Relaxed structures from a DFT study of the reaction O-SiMe3* + SiCl4 → O-SiCl3* + SiMe3Cl (inhibitor's displacement; following O-H* + SiMe3(NMe2) → O-SiMe3* + HNMe2; the grafted Si is bonded to one O of the surface) on α-cristobalite SiO2(101) with 4.9 single silanols per nm²

They can include metastable forms and reference structures, such as a clean host or a free molecule. Learned potentials proposed many of the starting structures, and made any amorphous part.

A slab (Cl3H15O64Si33), relaxed in r2SCAN+rVV10 with the first 40 atoms held:
115
Lattice="12.8567 0 0 -2.0524 12.6918 0 0 0 27.5" pbc="T T F"
H 7.08 2.814 6
H 3.353 5.987 6
H -0.375 9.16 6
H 8.755 12.333 6
H 1.73 0.184 6.474
H 10.859 3.357 6.474
H 7.132 6.53 6.474
H 3.405 9.703 6.474
O 5.86 1.102 7.332
O 2.133 4.275 7.332
O 11.262 7.448 7.332
O 7.535 10.621 7.332
Si 6.589 2.542 7.355
Si 2.862 5.715 7.355
Si -0.866 8.888 7.355
Si 8.264 12.061 7.355
Si 2.254 0.294 7.843
O 9.266 0.518 7.774
Si 11.383 3.467 7.843
O 5.539 3.691 7.774
Si 7.656 6.64 7.843
O 1.812 6.864 7.774
Si 3.929 9.813 7.843
O 10.942 10.037 7.774
O 0 2.816 7.898
O 9.129 5.989 7.898
O 5.402 9.162 7.898
O 1.675 12.335 7.898
Si 5.232 0.017 8.345
O 2.383 1.84 8.29
Si 1.505 3.19 8.345
O 11.512 5.013 8.29
Si 10.634 6.363 8.345
O 7.785 8.186 8.29
Si 6.907 9.536 8.345
O 4.058 11.358 8.29
O 7.806 2.577 8.414
O 4.078 5.75 8.414
O 0.351 8.923 8.414
O 9.48 12.096 8.414
Si 1.645 8.063 8.848
Si 10.777 11.239 8.847
Si 9.108 1.72 8.855
O 10.409 2.676 8.863
Si 5.378 4.893 8.855
O 6.68 5.847 8.864
O 2.951 9.016 8.867
O -0.772 12.189 8.865
O 5.254 0.635 9.84
O 1.542 3.834 9.82
O 10.665 7.01 9.82
O 6.944 10.149 9.836
O 1.408 7.474 10.333
O 10.55 10.669 10.338
O 8.933 1.154 10.357
O 5.188 4.341 10.363
O 0.14 2.114 11.217
O 9.243 5.315 11.219
Si 4.643 0.381 11.311
Si 0.887 3.549 11.26
Si 10.013 6.74 11.266
O 5.49 8.505 11.278
Si 6.311 9.905 11.298
O 1.808 11.65 11.287
O -0.158 4.726 11.612
O 8.985 7.928 11.626
O 5.306 11.12 11.633
O 3.616 1.573 11.681
Si 9.431 1.354 11.888
Si 5.683 4.527 11.895
Si 1.925 7.629 11.856
Si 11.073 10.843 11.856
O 3.401 6.997 11.999
O -0.312 10.187 11.989
O 10.909 0.742 12.107
O 7.161 3.922 12.101
O 9.543 2.919 12.278
O 5.775 6.083 12.331
O 2.054 9.188 12.27
Si 1.216 10.561 12.316
O -1.624 12.398 12.269
O 5.812 0.39 12.424
Si 12.459 1.091 12.363
O 2.055 3.58 12.377
Si 8.706 4.294 12.363
O 11.185 6.746 12.38
Si 4.912 7.448 12.352
O 7.469 9.891 12.422
O 8.392 0.575 12.843
Si 3.374 2.739 12.781
O 4.655 3.723 12.85
Si -0.378 5.857 12.753
O 0.912 6.834 12.835
Si 8.802 9.045 12.793
O 10.052 10.073 12.832
Si 5.094 12.235 12.794
O -0.179 1.792 13.819
O 8.882 5.005 13.82
O 5.026 8.214 13.788
O 1.357 11.215 13.801
H 0.714 1.734 14.186
O 2.987 2.121 14.233
H 9.778 5.01 14.183
O -0.731 5.144 14.172
O 8.67 8.346 14.241
O 4.871 11.529 14.231
H -0.407 4.246 14.308
H 8.528 7.394 14.262
H 5.081 10.591 14.299
H 4.818 7.729 14.588
H 3.6 1.542 14.698
Si 1.235 10.948 15.373
Cl 2.173 9.229 15.894
Cl -0.715 10.835 15.89
Cl 2.108 12.503 16.349

A slab (Cl3H15O64Si33), relaxed in r2SCAN+rVV10 with the first 40 atoms held:
115
Lattice="12.8567 0 0 -2.0524 12.6918 0 0 0 27.5" pbc="T T F"
H 7.08 2.814 6
H 3.353 5.987 6
H -0.375 9.16 6
H 8.755 12.333 6
H 1.73 0.184 6.474
H 10.859 3.357 6.474
H 7.132 6.53 6.474
H 3.405 9.703 6.474
O 5.86 1.102 7.332
O 2.133 4.275 7.332
O 11.262 7.448 7.332
O 7.535 10.621 7.332
Si 6.589 2.542 7.355
Si 2.862 5.715 7.355
Si -0.866 8.888 7.355
Si 8.264 12.061 7.355
Si 2.254 0.294 7.843
O 9.266 0.518 7.774
Si 11.383 3.467 7.843
O 5.539 3.691 7.774
Si 7.656 6.64 7.843
O 1.812 6.864 7.774
Si 3.929 9.813 7.843
O 10.942 10.037 7.774
O 0 2.816 7.898
O 9.129 5.989 7.898
O 5.402 9.162 7.898
O 1.675 12.335 7.898
Si 5.232 0.017 8.345
O 2.383 1.84 8.29
Si 1.505 3.19 8.345
O 11.512 5.013 8.29
Si 10.634 6.363 8.345
O 7.785 8.186 8.29
Si 6.907 9.536 8.345
O 4.058 11.358 8.29
O 7.806 2.577 8.414
O 4.078 5.75 8.414
O 0.351 8.923 8.414
O 9.48 12.096 8.414
Si 10.775 11.238 8.849
Si 9.107 1.719 8.854
O 10.408 2.676 8.863
Si 5.379 4.893 8.854
O 6.68 5.849 8.863
Si 1.651 8.064 8.851
O 2.951 9.023 8.865
O -0.773 12.187 8.866
O 5.247 0.639 9.838
O 1.524 3.828 9.825
O 10.664 7.011 9.82
O 6.928 10.184 9.82
O 1.467 7.48 10.347
O 10.535 10.661 10.337
O 8.932 1.144 10.352
O 5.195 4.326 10.356
O 9.223 5.332 11.225
O 5.474 8.519 11.227
Si 4.611 0.419 11.303
O 0.11 2.143 11.258
Si 0.869 3.574 11.272
Si 9.996 6.754 11.26
Si 6.262 9.936 11.263
O 1.732 11.712 11.286
O -0.158 4.773 11.615
O 8.969 7.95 11.601
O 5.246 11.138 11.61
O 3.612 1.638 11.652
Si 9.414 1.355 11.886
Si 5.688 4.545 11.885
Si 1.943 7.684 11.881
Si 11.041 10.84 11.861
O -0.345 10.187 12.009
O 10.886 0.74 12.13
O 7.157 3.928 12.126
O 3.419 7.091 12.133
O 2.045 9.257 12.248
O 9.537 2.922 12.258
O 5.806 6.111 12.258
Si 1.176 10.607 12.317
O -1.656 12.396 12.261
O 5.77 0.403 12.426
Si 12.436 1.095 12.385
O 2.038 3.617 12.387
Si 8.705 4.298 12.369
O 11.158 6.776 12.386
Si 4.964 7.483 12.37
O 7.428 9.944 12.382
Si 8.736 9.071 12.749
O 8.356 0.587 12.829
Si 3.367 2.783 12.774
O 4.641 3.775 12.848
Si -0.383 5.909 12.75
O 0.894 6.899 12.83
O 10.016 10.057 12.836
Si 5.058 12.248 12.783
O 8.927 4.991 13.827
O 5.172 8.179 13.829
O 1.319 11.255 13.805
O -0.193 1.756 13.855
H 0.709 1.716 14.202
O 2.99 2.138 14.217
H 9.825 4.935 14.181
O -0.743 5.216 14.178
H 6.078 8.178 14.171
O 8.377 8.352 14.164
O 4.878 11.542 14.224
H 8.743 7.475 14.327
H 4.859 10.579 14.264
H -0.298 4.394 14.408
H 3.604 1.551 14.67
Si 1.29 10.904 15.368
Cl 2.44 9.291 15.766
Cl -0.618 10.547 15.941
Cl 2.01 12.513 16.382

A slab (Cl3H15O64Si33), relaxed in r2SCAN+rVV10 with the first 40 atoms held:
115
Lattice="12.8567 0 0 -2.0524 12.6918 0 0 0 27.5" pbc="T T F"
H 7.08 2.814 6
H 3.353 5.987 6
H -0.375 9.16 6
H 8.755 12.333 6
H 1.73 0.184 6.474
H 10.859 3.357 6.474
H 7.132 6.53 6.474
H 3.405 9.703 6.474
O 5.86 1.102 7.332
O 2.133 4.275 7.332
O 11.262 7.448 7.332
O 7.535 10.621 7.332
Si 6.589 2.542 7.355
Si 2.862 5.715 7.355
Si -0.866 8.888 7.355
Si 8.264 12.061 7.355
Si 2.254 0.294 7.843
O 9.266 0.518 7.774
Si 11.383 3.467 7.843
O 5.539 3.691 7.774
Si 7.656 6.64 7.843
O 1.812 6.864 7.774
Si 3.929 9.813 7.843
O 10.942 10.037 7.774
O 0 2.816 7.898
O 9.129 5.989 7.898
O 5.402 9.162 7.898
O 1.675 12.335 7.898
Si 5.232 0.017 8.345
O 2.383 1.84 8.29
Si 1.505 3.19 8.345
O 11.512 5.013 8.29
Si 10.634 6.363 8.345
O 7.785 8.186 8.29
Si 6.907 9.536 8.345
O 4.058 11.358 8.29
O 7.806 2.577 8.414
O 4.078 5.75 8.414
O 0.351 8.923 8.414
O 9.48 12.096 8.414
Si 1.645 8.063 8.847
Si 10.777 11.239 8.847
Si 9.107 1.719 8.854
O 10.409 2.675 8.863
Si 5.378 4.894 8.855
O 6.681 5.848 8.864
O 2.952 9.016 8.867
O -0.772 12.189 8.865
O 5.256 0.634 9.84
O 1.54 3.83 9.823
O 10.667 7.011 9.819
O 6.944 10.148 9.837
O 1.406 7.475 10.332
O 10.549 10.666 10.336
O 8.93 1.153 10.356
O 5.189 4.346 10.365
O 0.134 2.114 11.222
O 9.245 5.314 11.216
Si 4.643 0.378 11.31
Si 0.888 3.545 11.265
Si 10.014 6.74 11.264
O 5.491 8.502 11.279
Si 6.311 9.903 11.297
O 1.806 11.648 11.281
O -0.153 4.725 11.621
O 8.985 7.926 11.625
O 5.306 11.119 11.63
O 3.617 1.57 11.678
Si 9.429 1.353 11.886
Si 5.684 4.53 11.898
Si 1.924 7.63 11.853
Si 11.072 10.84 11.855
O 3.399 6.996 11.994
O -0.313 10.183 11.989
O 10.904 0.736 12.102
O 7.162 3.927 12.105
O 9.544 2.917 12.276
O 5.771 6.085 12.342
O 2.056 9.19 12.267
Si 1.214 10.561 12.312
O -1.625 12.395 12.265
O 5.809 0.382 12.427
Si 12.453 1.086 12.363
O 2.055 3.569 12.383
Si 8.709 4.294 12.362
O 11.185 6.745 12.379
Si 4.908 7.449 12.354
O 7.468 9.89 12.421
O 8.388 0.579 12.841
Si 3.378 2.733 12.782
O 4.656 3.72 12.849
Si -0.376 5.86 12.756
O 0.912 6.839 12.835
Si 8.8 9.043 12.792
O 10.05 10.07 12.83
Si 5.096 12.231 12.793
O -0.191 1.78 13.824
O 8.893 5.006 13.818
O 5.008 8.224 13.787
O 1.358 11.219 13.795
H 0.69 1.69 14.211
O 3.004 2.11 14.236
H 9.79 5.004 14.179
O -0.727 5.157 14.18
O 8.661 8.343 14.24
O 4.893 11.52 14.23
H -0.394 4.263 14.324
H 8.553 7.387 14.263
H 5.06 10.573 14.277
H 4.802 7.741 14.59
H 3.64 1.561 14.707
Si 1.168 10.996 15.366
Cl -0.795 11.1 15.837
Cl 1.91 9.194 15.928
Cl 2.172 12.47 16.34
